Relaxed crystal structures

RbFe(SeO3)2 (P63mc), relaxed in r2SCAN+U:
{"group": "P6_3mc", "cell": {"a": 5.5, "c": 13.3}, "sites": [["Fe", "2b", "1/3", "2/3", 0], ["Se", "2a", 0, 0, 0.0304], ["Se", "2b", "1/3", "2/3", 0.4617], ["Rb", "2b", "1/3", "2/3", 0.7231], ["O", "6c", 0.1598, 0.8402, 0.0894], ["O", "6c", 0.5051, 0.4949, 0.9066]]}

FeSi2O5(OH) (C2), relaxed in r2SCAN+U:
{"group": "C2", "cell": {"a": 5.275, "b": 9.122, "c": 9.755, "beta": 102.47}, "sites": [["Fe", "2a", 0, 0, 0], ["Fe", "2a", 0, 0.3341, 0], ["Si", "4c", 0.2663, 0.175, 0.2915], ["Si", "4c", 0.276, 0.8446, 0.2916], ["O", "4c", 0.1785, 0.1686, 0.1196], ["O", "4c", 0.2273, 0.8498, 0.1198], ["O", "4c", 0.729, 0.9844, 0.1147], ["O", "4c", 0.2777, 0.0096, 0.3517], ["O", "4c", 0.0549, 0.2687, 0.3519], ["O", "4c", 0.5508, 0.2481, 0.3371], ["H", "4c", 0.6426, 0.0763, 0.123]]}

KFeGe2O6 (Fdd2), relaxed in r2SCAN+U:
{"group": "Fdd2", "cell": {"a": 23.402, "b": 7.59, "c": 7.785}, "sites": [["Fe", "8a", 0, 0, 0], ["K", "8a", 0, 0, 0.5574], ["Ge", "16b", 0.0851, 0.2951, 0.7857], ["O", "16b", 0.0245, 0.1813, 0.8512], ["O", "16b", 0.0644, 0.9339, 0.1225], ["O", "16b", 0.1074, 0.4106, 0.9719]]}

La2FeScO6 (R-3), relaxed in r2SCAN+U:
{"group": "R-3", "cell": {"a": 5.689, "c": 13.644}, "sites": [["La", "6c", 0, 0, 0.2479], ["Fe", "3a", 0, 0, 0], ["Sc", "3b", 0, 0, 0.5], ["O", "18f", 0.0068, 0.4224, 0.7496]]}

Y2FeScO6 (R3), relaxed in r2SCAN+U:
{"group": "R3", "cell": {"a": 5.505, "c": 14.083}, "sites": [["Y", "3a", 0, 0, 0], ["Y", "3a", 0, 0, 0.5], ["Fe", "3a", 0, 0, 0.2212], ["Sc", "3a", 0, 0, 0.7221], ["O", "9b", 0.3967, 0.0129, 0.9544], ["O", "9b", 0.9761, 0.5994, 0.4562]]}

Ca2FeTaO6 (P21/c), relaxed in r2SCAN+U:
{"group": "P2_1/c", "cell": {"a": 5.428, "b": 5.566, "c": 9.442, "beta": 124.9}, "sites": [["Ca", "4e", 0.2372, 0.0486, 0.7486], ["Fe", "2a", 0, 0, 0], ["Ta", "2d", 0.5, 0, 0.5], ["O", "4e", 0.1612, 0.2026, 0.4546], ["O", "4e", 0.2512, 0.7089, 0.4519], ["O", "4e", 0.3416, 0.0272, 0.2523]]}
